Relaxed structures: Fm-3m CaO(100) on P42/mmc PtS(101)

2 cells of CaO(100) on 1 of PtS(101), with [011] along [010]; the film is strained by +3.9% and +2.6% in the plane and −1.3% along its normal. The learned potential PET-MAD placed the film on the substrate, for up to three pairs of terminations. DFT then relaxed up to 6 Å on each side of the interface, with the rest of the substrate held and the rest of the film rigid, and the same atoms of each slab alone.

The interface (16 Ca, 16 O, 16 Pt and 16 S atoms), relaxed in r2SCAN+rVV10:
64
Lattice="3.4764 0 0 0 7.0396 0 0 0 56" pbc="T T F"
S 3.476 3.448 7.575
Pt 1.737 2.14 8.366
Pt 0.002 5.553 8.382
S 0.001 0.762 9.03
S 0.002 5.122 10.585
Pt 0 0.27 11.304
Pt 1.74 3.781 11.3
S 0.002 2.452 12.062
S 0 6.826 13.567
Pt 0 1.975 14.323
Pt 1.738 5.495 14.323
S 0 4.164 15.078
S 0 1.503 16.59
Pt 1.738 0.172 17.346
Pt 0 3.692 17.346
S 0 5.881 18.101
S 0 3.22 19.613
Pt 1.738 1.889 20.369
Pt 0 5.409 20.369
S 0 0.558 21.124
S 0 4.937 22.636
Pt 0 0.086 23.391
Pt 1.738 3.606 23.391
S 0 2.275 24.147
S 0.003 6.662 25.667
Pt 0.004 1.84 26.42
Pt 1.741 5.331 26.466
S 0.004 3.984 27.228
S 0.008 1.384 28.663
Pt 1.746 7.003 29.106
Pt 0.008 3.557 29.492
S 0.008 5.73 29.858
O 0.011 3.477 31.734
Ca 1.749 1.786 31.881
Ca 1.747 5.526 32.017
O 0.011 0.209 32.223
O 1.749 1.936 34.337
Ca 0.011 3.606 34.297
O 1.749 5.346 34.31
Ca 0.011 0.159 34.382
O 0.011 0.122 36.689
Ca 1.749 1.882 36.689
O 0.011 3.642 36.689
Ca 1.749 5.402 36.689
Ca 0.011 0.122 39.055
O 1.749 1.882 39.055
Ca 0.011 3.642 39.055
O 1.749 5.402 39.055
O 0.011 0.122 41.421
Ca 1.749 1.882 41.421
O 0.011 3.642 41.421
Ca 1.749 5.402 41.421
Ca 0.011 0.122 43.786
O 1.749 1.882 43.786
Ca 0.011 3.642 43.786
O 1.749 5.402 43.786
O 0.008 0.121 46.142
Ca 1.751 1.882 46.147
O 0.008 3.641 46.142
Ca 1.751 5.402 46.147
O 1.747 1.878 48.446
O 1.747 5.398 48.446
Ca 0.011 0.12 48.468
Ca 0.011 3.639 48.468

The strained slab of Fm-3m CaO(100) alone (16 Ca and 16 O atoms), relaxed in r2SCAN+rVV10:
32
Lattice="3.4764 0 0 0 7.0396 0 0 0 30.24" pbc="T T F"
O 0.014 0.135 6.915
Ca 1.753 1.895 6.899
O 0.014 3.655 6.915
Ca 1.753 5.415 6.899
Ca 0.015 0.135 9.218
O 1.753 1.896 9.207
Ca 0.015 3.655 9.218
O 1.753 5.415 9.207
O 0.015 0.136 11.572
Ca 1.753 1.896 11.572
O 0.015 3.656 11.572
Ca 1.753 5.416 11.572
Ca 0.015 0.136 13.938
O 1.753 1.896 13.938
Ca 0.015 3.656 13.938
O 1.753 5.416 13.938
O 0.015 0.136 16.304
Ca 1.753 1.896 16.304
O 0.015 3.656 16.304
Ca 1.753 5.416 16.304
Ca 0.015 0.136 18.67
O 1.753 1.896 18.67
Ca 0.015 3.656 18.67
O 1.753 5.416 18.67
O 0.012 0.135 21.025
Ca 1.755 1.896 21.03
O 0.012 3.655 21.025
Ca 1.755 5.416 21.03
O 1.751 1.892 23.329
O 1.751 5.412 23.329
Ca 0.015 0.134 23.351
Ca 0.015 3.653 23.351
